Relaxed structures from a DFT study of the etch step *OH + *OH → *O + H2O(g) (H2O forming from OH and a neighbouring OH; once the site has reacted with 2 HF) on bare α-Al2O3(0001)

They can include metastable forms and reference structures, such as a clean host or a free molecule. Learned potentials proposed many of the starting structures, and made any amorphous part.

A slab (Al56F2O83), relaxed in r2SCAN+rVV10 with the first 35 atoms held:
141
Lattice="12.5758 0 0 -6.2879 10.891 0 0 0 22.5" pbc="T T F"
Al 0.001 0 6
Al 8.085 1.556 6
Al 3.594 3.112 6
Al -0.897 4.668 6
Al 7.187 6.224 6
Al 2.696 7.78 6
Al -1.796 9.335 6
O 11.002 0.59 6.137
O 1.299 1.069 6.137
O 3.871 1.453 6.137
O 6.511 2.146 6.137
O 9.383 2.625 6.137
O -0.621 3.009 6.137
O 2.019 3.702 6.137
O 4.892 4.181 6.137
O 7.464 4.565 6.137
O -2.472 5.258 6.137
O 0.401 5.737 6.137
O 2.972 6.121 6.137
O 5.612 6.814 6.137
O -4.091 7.293 6.137
O -1.519 7.677 6.137
O 1.121 8.369 6.137
O 3.994 8.848 6.137
O 6.565 9.233 6.137
O -3.37 9.925 6.137
O -0.498 10.404 6.137
O 2.074 10.789 6.137
Al 5.391 1.038 7.002
Al 0.899 2.594 7.002
Al 8.984 4.149 7.002
Al 4.492 5.705 7.002
Al 0.001 7.261 7.002
Al -4.491 8.817 7.002
Al 3.594 10.373 7.002
Al 2.685 0.518 7.284
Al 10.788 2.074 7.285
Al 6.294 3.637 7.277
Al 1.79 5.189 7.285
Al -2.693 6.74 7.285
Al 5.39 8.301 7.287
Al 0.902 9.847 7.285
O 4.28 0.061 8.291
O 6.792 0.577 8.289
O 9.604 0.931 8.272
O -0.206 1.613 8.276
O 2.326 2.106 8.29
O 5.09 2.491 8.285
O 7.852 3.155 8.297
O 10.375 3.671 8.274
O 0.617 4.044 8.274
O 3.384 4.744 8.274
O 5.89 5.223 8.285
O 8.691 5.595 8.271
O -1.112 6.291 8.28
O 1.401 6.794 8.28
O 4.203 7.158 8.285
O 6.968 7.837 8.279
O -3.095 8.332 8.278
O -0.296 8.736 8.301
O 2.477 9.401 8.28
O 4.996 9.893 8.282
O -4.776 10.259 8.273
Al 8.132 1.536 9.18
Al 3.58 3.152 9.155
Al -0.891 4.665 9.182
Al 7.191 6.229 9.167
Al 2.693 7.785 9.182
Al -1.832 9.317 9.199
Al -6.279 10.886 9.188
Al 5.381 1.04 9.477
Al 0.885 2.573 9.632
Al 9.003 4.145 9.583
Al 4.486 5.72 9.592
Al 0 7.264 9.599
Al -4.502 8.816 9.601
Al 3.608 10.367 9.598
O -0.644 3.225 10.436
O 2.225 3.586 10.425
O 7.476 4.779 10.443
O 8.371 0.114 10.465
O 11.175 0.479 10.474
O 1.129 0.935 10.453
O 9.158 2.521 10.481
O 4.706 4.065 10.492
O -2.303 5.149 10.469
O 0.218 5.645 10.47
O 2.979 6.318 10.489
O 5.785 6.696 10.483
O 8.294 7.186 10.478
O -1.513 7.904 10.482
O 1.298 8.266 10.484
O 3.807 8.745 10.476
O 6.567 9.429 10.48
O -3.2 9.797 10.479
O -0.681 10.405 10.548
O 3.982 1.62 10.603
O 6.556 2.01 10.573
Al 6.332 3.699 11.381
Al 10.823 2.073 11.505
Al 1.764 5.165 11.501
Al -2.696 6.716 11.478
Al 5.389 8.314 11.481
Al 0.928 9.841 11.526
Al 2.642 0.505 11.568
Al 3.46 3.112 11.741
Al 0.001 0.04 11.78
Al 8.101 1.54 11.8
Al -0.874 4.627 11.771
Al 7.181 6.233 11.757
Al 2.695 7.772 11.764
Al -1.834 9.303 11.815
Al 5.378 0.946 12.032
O 6.935 0.453 12.586
O 9.613 1.139 12.648
O -0.361 1.567 12.585
O 2.405 2.014 12.595
F 5.075 2.623 12.639
O 7.641 3.093 12.593
O -2.042 3.556 12.616
O 0.642 4.188 12.567
O 3.211 4.618 12.633
O 6.042 5.079 12.592
O 8.686 5.783 12.618
O -1.299 6.173 12.613
O 1.578 6.662 12.635
O 4.216 7.366 12.629
O 6.771 7.73 12.642
O -2.948 8.19 12.646
O -0.277 8.884 12.614
O 2.319 9.304 12.64
O 5.169 9.788 12.624
O -2.202 10.859 12.605
O -4.794 10.444 12.655
Al 8.966 4.131 12.813
Al 4.483 5.712 12.777
Al -0.001 7.231 12.824
Al -4.512 8.797 12.846
Al 3.608 10.378 12.85
Al 0.884 2.594 13.291
F 0.868 2.624 14.952

A slab (Al56F2O83), relaxed in r2SCAN+rVV10 with the first 35 atoms held:
141
Lattice="12.5758 0 0 -6.2879 10.891 0 0 0 22.5" pbc="T T F"
Al 0.001 0 6
Al 8.085 1.556 6
Al 3.594 3.112 6
Al -0.897 4.668 6
Al 7.187 6.224 6
Al 2.696 7.78 6
Al -1.796 9.335 6
O 11.002 0.59 6.137
O 1.299 1.069 6.137
O 3.871 1.453 6.137
O 6.511 2.146 6.137
O 9.383 2.625 6.137
O -0.621 3.009 6.137
O 2.019 3.702 6.137
O 4.892 4.181 6.137
O 7.464 4.565 6.137
O -2.472 5.258 6.137
O 0.401 5.737 6.137
O 2.972 6.121 6.137
O 5.612 6.814 6.137
O -4.091 7.293 6.137
O -1.519 7.677 6.137
O 1.121 8.369 6.137
O 3.994 8.848 6.137
O 6.565 9.233 6.137
O -3.37 9.925 6.137
O -0.498 10.404 6.137
O 2.074 10.789 6.137
Al 5.391 1.038 7.002
Al 0.899 2.594 7.002
Al 8.984 4.149 7.002
Al 4.492 5.705 7.002
Al 0.001 7.261 7.002
Al -4.491 8.817 7.002
Al 3.594 10.373 7.002
Al 2.697 0.517 7.279
Al 10.781 2.073 7.284
Al 6.292 3.632 7.284
Al 1.797 5.191 7.283
Al -2.695 6.743 7.28
Al 5.388 8.298 7.282
Al 0.9 9.856 7.286
O 4.274 0.068 8.284
O 6.793 0.564 8.278
O 9.595 0.94 8.283
O -0.212 1.621 8.286
O 2.295 2.123 8.276
O 5.102 2.49 8.279
O 7.876 3.181 8.279
O 10.382 3.68 8.272
O 0.625 4.045 8.29
O 3.368 4.735 8.282
O 5.891 5.235 8.278
O 8.695 5.604 8.285
O -1.115 6.282 8.282
O 1.404 6.784 8.285
O 4.199 7.158 8.287
O 6.969 7.839 8.281
O -3.088 8.332 8.267
O -0.28 8.705 8.272
O 2.481 9.397 8.285
O 4.995 9.891 8.277
O -4.78 10.268 8.274
Al 3.589 3.115 9.118
Al -0.895 4.663 9.142
Al 8.083 1.562 9.178
Al 7.182 6.219 9.186
Al 2.689 7.778 9.192
Al -1.781 9.321 9.164
Al 6.289 10.883 9.169
Al 5.41 1.038 9.62
Al 0.894 2.608 9.632
Al 8.974 4.167 9.583
Al 4.491 5.736 9.594
Al 0.009 7.268 9.597
Al -4.505 8.79 9.566
Al 3.587 10.366 9.583
O 11.194 0.478 10.444
O 6.709 2.065 10.446
O -0.651 3.245 10.444
O 4.735 4.104 10.433
O -3.188 9.774 10.411
O -0.685 10.292 10.444
O 8.38 0.122 10.472
O 1.147 0.987 10.472
O 3.819 1.696 10.455
O 9.217 2.568 10.494
O 7.472 4.783 10.486
O -2.315 5.147 10.511
O 0.23 5.638 10.467
O 2.981 6.314 10.509
O 5.794 6.723 10.482
O 8.302 7.198 10.475
O -1.502 7.888 10.476
O 1.298 8.262 10.493
O 3.816 8.755 10.484
O 6.598 9.461 10.484
O 2.203 3.556 10.557
Al 2.734 0.41 11.265
Al 10.784 2.04 11.363
Al 6.309 3.619 11.497
Al -2.701 6.796 11.484
Al 5.4 8.329 11.486
Al 0.887 9.898 11.502
Al 3.709 3.202 11.632
Al 1.767 5.136 11.568
Al -0.881 4.747 11.674
Al 0.032 0.087 11.782
Al 8.044 1.555 11.776
Al 7.184 6.246 11.772
Al 2.693 7.782 11.769
Al -1.769 9.405 11.773
O 4.065 0.107 12.499
O 6.894 0.481 12.577
O 9.611 1.169 12.592
O -0.418 1.595 12.572
O 5.081 2.657 12.565
O 7.713 3.106 12.629
O 0.55 4.234 12.646
O 6.049 5.128 12.619
O 8.716 5.824 12.629
O -1.297 6.235 12.605
O 4.221 7.364 12.639
O 6.814 7.797 12.626
O -2.926 8.297 12.608
O -0.279 8.947 12.645
O 2.31 9.325 12.623
O 5.188 9.832 12.618
O -4.708 10.584 12.592
O 3.198 4.579 12.654
O 1.571 6.67 12.651
O -1.927 3.603 12.758
Al 9.015 4.169 12.775
Al 4.473 5.702 12.837
Al 0.005 7.293 12.823
Al -4.491 8.905 12.805
Al 3.601 10.401 12.802
Al 5.37 1.052 13.243
Al -0.309 3.012 13.531
F 5.303 1.032 14.901
F -0.291 2.958 15.174

A slab (Al56F2O83), relaxed in r2SCAN+rVV10 with the first 35 atoms held:
141
Lattice="12.5758 0 0 -6.2879 10.891 0 0 0 22.5" pbc="T T F"
Al 0.001 0 6
Al 8.085 1.556 6
Al 3.594 3.112 6
Al -0.897 4.668 6
Al 7.187 6.224 6
Al 2.696 7.78 6
Al -1.796 9.335 6
O 11.002 0.59 6.137
O 1.299 1.069 6.137
O 3.871 1.453 6.137
O 6.511 2.146 6.137
O 9.383 2.625 6.137
O -0.621 3.009 6.137
O 2.019 3.702 6.137
O 4.892 4.181 6.137
O 7.464 4.565 6.137
O -2.472 5.258 6.137
O 0.401 5.737 6.137
O 2.972 6.121 6.137
O 5.612 6.814 6.137
O -4.091 7.293 6.137
O -1.519 7.677 6.137
O 1.121 8.369 6.137
O 3.994 8.848 6.137
O 6.565 9.233 6.137
O -3.37 9.925 6.137
O -0.498 10.404 6.137
O 2.074 10.788 6.137
Al 5.39 1.038 7.002
Al 0.899 2.594 7.002
Al 8.984 4.149 7.002
Al 4.492 5.705 7.002
Al 0.001 7.261 7.002
Al -4.49 8.817 7.002
Al 3.594 10.373 7.002
Al 2.701 0.511 7.279
Al 10.771 2.076 7.286
Al 6.296 3.63 7.285
Al 1.799 5.195 7.282
Al -2.694 6.744 7.285
Al 5.387 8.294 7.283
Al 0.898 9.857 7.289
O 4.27 0.069 8.278
O 6.794 0.562 8.277
O 9.599 0.935 8.279
O -0.203 1.61 8.29
O 2.301 2.13 8.278
O 5.111 2.488 8.271
O 7.885 3.179 8.274
O 10.411 3.671 8.299
O 0.61 4.045 8.291
O 3.359 4.716 8.297
O 5.887 5.229 8.281
O 8.701 5.601 8.283
O -1.113 6.292 8.277
O 1.402 6.782 8.281
O 4.196 7.15 8.283
O 6.969 7.846 8.284
O -3.094 8.346 8.273
O -0.285 8.708 8.273
O 2.48 9.396 8.282
O 4.986 9.885 8.274
O -4.792 10.292 8.297
Al 8.087 1.562 9.185
Al 3.632 3.096 9.153
Al -0.897 4.707 9.196
Al 7.188 6.216 9.181
Al 2.686 7.781 9.185
Al -1.787 9.334 9.174
Al 6.244 10.864 9.179
Al 0.906 2.597 9.477
Al 5.409 1.031 9.629
Al 8.987 4.146 9.602
Al 4.484 5.718 9.596
Al 0.001 7.279 9.601
Al -4.495 8.809 9.582
Al 3.574 10.371 9.599
O 6.704 2.059 10.442
O -3.198 9.807 10.44
O -0.687 10.284 10.442
O 8.368 0.11 10.473
O 11.185 0.472 10.464
O 3.84 1.687 10.452
O 9.21 2.529 10.482
O -0.529 3.168 10.546
O 4.687 4.082 10.455
O 7.471 4.776 10.479
O -2.277 5.141 10.484
O 0.209 5.653 10.476
O 2.969 6.321 10.49
O 5.786 6.712 10.476
O 8.301 7.199 10.471
O -1.514 7.889 10.477
O 1.298 8.265 10.485
O 3.812 8.749 10.48
O 6.584 9.477 10.481
O 1.158 1.101 10.584
O 2.106 3.526 10.602
Al 2.765 0.445 11.4
Al 10.737 2.056 11.523
Al 6.292 3.599 11.503
Al 1.781 5.222 11.537
Al -2.693 6.773 11.481
Al 5.384 8.303 11.486
Al 0.878 9.893 11.501
Al 3.678 3.136 11.735
Al 12.56 0.005 11.803
Al 8.035 1.546 11.777
Al -0.911 4.712 11.815
Al 7.185 6.229 11.757
Al 2.69 7.798 11.765
Al -1.771 9.385 11.777
Al 0.818 2.638 12.026
O 4.108 0.052 12.553
O 6.898 0.465 12.579
O 9.576 1.134 12.637
O -0.393 1.55 12.589
F 2.419 2.069 12.643
O 5.115 2.64 12.585
O 7.685 3.088 12.63
O -2.04 3.576 12.619
O 0.624 4.251 12.601
O 3.209 4.623 12.622
O 6.058 5.12 12.617
O 8.708 5.822 12.622
O -1.303 6.233 12.65
O 4.213 7.36 12.63
O 6.799 7.773 12.615
O -2.916 8.265 12.612
O -0.277 8.935 12.641
O 2.291 9.313 12.634
O 5.152 9.786 12.643
O -4.738 10.507 12.598
O 1.572 6.696 12.654
Al 8.968 4.162 12.816
Al 4.49 5.706 12.835
Al 0.001 7.289 12.844
Al -4.484 8.847 12.818
Al 3.578 10.378 12.849
Al 5.393 1.037 13.274
F 5.359 1.019 14.934

A slab (Al56F2O83), relaxed in r2SCAN+rVV10 with the first 35 atoms held:
141
Lattice="12.5758 0 0 -6.2879 10.891 0 0 0 22.5" pbc="T T F"
Al 0 0 6
Al 8.09 1.56 6
Al 3.59 3.11 6
Al -0.9 4.67 6
Al 7.19 6.22 6
Al 2.7 7.78 6
Al -1.8 9.34 6
O 11 0.59 6.14
O 1.3 1.07 6.14
O 3.87 1.45 6.14
O 6.51 2.15 6.14
O 9.38 2.62 6.14
O -0.62 3.01 6.14
O 2.02 3.7 6.14
O 4.89 4.18 6.14
O 7.46 4.57 6.14
O -2.47 5.26 6.14
O 0.4 5.74 6.14
O 2.97 6.12 6.14
O 5.61 6.81 6.14
O -4.09 7.29 6.14
O -1.52 7.68 6.14
O 1.12 8.37 6.14
O 3.99 8.85 6.14
O 6.57 9.23 6.14
O -3.37 9.93 6.14
O -0.5 10.4 6.14
O 2.07 10.79 6.14
Al 5.39 1.04 7
Al 0.9 2.59 7
Al 8.98 4.15 7
Al 4.49 5.71 7
Al 0 7.26 7
Al -4.49 8.82 7
Al 3.59 10.37 7
Al 2.696 0.516 7.29
Al 10.78 2.073 7.288
Al 6.286 3.63 7.284
Al 1.794 5.187 7.289
Al -2.692 6.746 7.287
Al 5.391 8.3 7.289
Al 0.895 9.855 7.289
O 4.272 0.066 8.284
O 6.788 0.564 8.28
O 9.592 0.936 8.282
O -0.217 1.617 8.285
O 2.294 2.113 8.278
O 5.1 2.493 8.277
O 7.872 3.18 8.276
O 10.388 3.674 8.28
O 0.612 4.043 8.283
O 3.382 4.728 8.289
O 5.891 5.229 8.29
O 8.7 5.606 8.276
O -1.111 6.283 8.281
O 1.405 6.78 8.287
O 4.201 7.156 8.285
O 6.969 7.845 8.282
O -3.092 8.342 8.282
O -0.287 8.705 8.278
O 2.478 9.398 8.284
O 4.992 9.896 8.283
O -4.783 10.27 8.284
Al 3.59 3.097 9.148
Al 12.571 -0.001 9.182
Al 8.081 1.56 9.172
Al -0.892 4.671 9.18
Al 7.194 6.235 9.168
Al 2.691 7.782 9.181
Al -1.792 9.333 9.177
Al 5.384 1.023 9.615
Al 0.888 2.588 9.588
Al 9.005 4.151 9.572
Al 4.49 5.707 9.581
Al -0.003 7.263 9.588
Al -4.489 8.825 9.59
Al 3.583 10.377 9.589
O 7.49 4.79 10.445
O -0.686 10.282 10.446
O 8.357 0.113 10.474
O 11.168 0.48 10.481
O 1.115 0.978 10.489
O 3.873 1.682 10.476
O 6.675 2.058 10.453
O 9.186 2.54 10.479
O -0.619 3.216 10.48
O 2.189 3.596 10.466
O 4.719 4.061 10.497
O -2.296 5.148 10.477
O 0.217 5.64 10.481
O 2.99 6.317 10.491
O 5.781 6.697 10.485
O 8.294 7.202 10.479
O -1.512 7.877 10.48
O 1.293 8.253 10.485
O 3.803 8.754 10.479
O 6.571 9.441 10.484
O -3.201 9.817 10.478
Al 6.35 3.662 11.348
Al 2.719 0.512 11.497
Al 10.761 2.074 11.478
Al 1.789 5.187 11.48
Al -2.694 6.746 11.478
Al 5.382 8.307 11.481
Al 0.869 9.876 11.482
Al 3.548 3.097 11.697
Al 0 0.005 11.763
Al 8.035 1.542 11.762
Al -0.906 4.662 11.763
Al 7.181 6.231 11.758
Al 2.684 7.792 11.763
Al -1.796 9.358 11.757
O 6.894 0.466 12.587
O 9.574 1.149 12.622
O -0.409 1.527 12.631
O 2.483 2.011 12.63
F 5.088 2.579 12.634
O 7.63 3.088 12.595
O -2.038 3.559 12.625
O 0.622 4.24 12.622
O 3.218 4.597 12.62
O 6.045 5.067 12.578
O 8.694 5.793 12.617
O -1.299 6.189 12.627
O 1.574 6.665 12.628
O 4.209 7.365 12.627
O 6.781 7.746 12.632
O -2.921 8.231 12.618
O -0.285 8.92 12.632
O 2.283 9.317 12.624
O 5.155 9.792 12.625
O -4.769 10.478 12.633
O -2.168 10.888 12.594
Al 4.486 5.705 12.736
Al 0.898 2.583 12.796
Al 8.957 4.131 12.776
Al -0.003 7.262 12.776
Al -4.493 8.819 12.788
Al 3.58 10.385 12.789
Al 5.397 0.887 13.329
F 5.351 1.147 14.958

A slab (Al56F2O83), relaxed in r2SCAN+rVV10 with the first 35 atoms held:
141
Lattice="12.5758 0 0 -6.2879 10.891 0 0 0 22.5" pbc="T T F"
Al 0.001 0 6
Al 8.085 1.556 6
Al 3.594 3.112 6
Al -0.897 4.668 6
Al 7.187 6.224 6
Al 2.696 7.78 6
Al -1.796 9.335 6
O 11.002 0.59 6.137
O 1.299 1.069 6.137
O 3.871 1.453 6.137
O 6.511 2.146 6.137
O 9.383 2.625 6.137
O -0.621 3.009 6.137
O 2.019 3.702 6.137
O 4.892 4.181 6.137
O 7.464 4.565 6.137
O -2.472 5.258 6.137
O 0.401 5.737 6.137
O 2.972 6.121 6.137
O 5.612 6.814 6.137
O -4.091 7.293 6.137
O -1.519 7.677 6.137
O 1.121 8.369 6.137
O 3.994 8.848 6.137
O 6.565 9.233 6.137
O -3.37 9.925 6.137
O -0.498 10.404 6.137
O 2.074 10.789 6.137
Al 5.391 1.038 7.002
Al 0.899 2.594 7.002
Al 8.984 4.149 7.002
Al 4.492 5.705 7.002
Al 0.001 7.261 7.002
Al -4.491 8.817 7.002
Al 3.594 10.373 7.002
Al 2.69 0.518 7.284
Al 10.784 2.074 7.283
Al 6.29 3.629 7.278
Al 1.789 5.184 7.285
Al -2.692 6.74 7.279
Al 5.391 8.303 7.284
Al 0.9 9.857 7.283
O 4.271 0.074 8.29
O 6.787 0.564 8.284
O 9.595 0.937 8.275
O -0.215 1.613 8.28
O 2.302 2.104 8.274
O 5.097 2.492 8.285
O 7.867 3.177 8.276
O 10.381 3.676 8.273
O 0.608 4.045 8.269
O 3.389 4.734 8.284
O 5.889 5.225 8.294
O 8.701 5.607 8.266
O -1.111 6.286 8.282
O 1.406 6.786 8.287
O 4.203 7.155 8.287
O 6.968 7.842 8.278
O -3.087 8.336 8.283
O -0.288 8.706 8.274
O 2.476 9.396 8.283
O 4.995 9.894 8.284
O -4.78 10.258 8.276
Al 3.578 3.101 9.128
Al -1.795 9.338 9.144
Al 0.01 -0.001 9.195
Al 8.093 1.563 9.168
Al -0.889 4.661 9.186
Al 7.201 6.239 9.158
Al 2.696 7.784 9.176
Al 5.373 1.025 9.632
Al 0.863 2.57 9.627
Al 9.025 4.146 9.569
Al 4.481 5.713 9.582
Al -0.009 7.245 9.583
Al -4.498 8.828 9.597
Al 3.608 10.382 9.583
O 8.363 0.121 10.443
O -0.654 3.228 10.444
O 2.18 3.62 10.399
O 7.501 4.804 10.415
O -0.685 10.261 10.443
O 11.168 0.481 10.477
O 1.129 0.948 10.465
O 6.659 2.051 10.466
O 9.167 2.541 10.487
O 4.709 4.039 10.518
O -2.3 5.152 10.473
O 0.21 5.644 10.474
O 2.977 6.316 10.501
O 5.773 6.691 10.491
O 8.289 7.196 10.477
O -1.499 7.872 10.507
O 1.266 8.256 10.494
O 3.792 8.75 10.474
O 6.57 9.431 10.487
O -3.198 9.822 10.466
O 3.899 1.688 10.55
Al 6.382 3.694 11.253
Al 0.922 9.888 11.365
Al 10.793 2.075 11.505
Al 1.737 5.176 11.498
Al -2.708 6.702 11.482
Al 5.381 8.324 11.485
Al 2.724 0.533 11.593
Al 3.379 3.11 11.646
Al -1.877 9.315 11.674
Al 0.017 0.056 11.782
Al 8.011 1.54 11.778
Al -0.889 4.622 11.785
Al 7.17 6.232 11.757
Al 2.685 7.78 11.766
O 6.027 5.028 12.549
O 6.909 0.408 12.566
O 9.556 1.148 12.624
O -0.37 1.578 12.59
O 2.45 2.022 12.633
O 7.562 3.08 12.587
O 10.507 3.559 12.628
O 0.638 4.186 12.576
O 3.216 4.584 12.618
O 8.67 5.762 12.614
O -1.302 6.184 12.622
O 1.546 6.686 12.631
O 4.205 7.361 12.629
O 6.766 7.729 12.646
O -2.95 8.198 12.603
O 2.275 9.319 12.597
O 5.156 9.804 12.618
O -4.767 10.459 12.649
O -2.146 10.806 12.647
Al 4.479 5.697 12.715
Al 8.921 4.098 12.8
Al -0.031 7.273 12.804
Al -4.513 8.803 12.83
O -0.352 8.975 12.755
Al 3.581 10.389 12.809
Al 0.888 2.591 13.302
Al -0.658 10.681 13.529
F 0.878 2.595 14.961
F -0.594 10.716 15.171
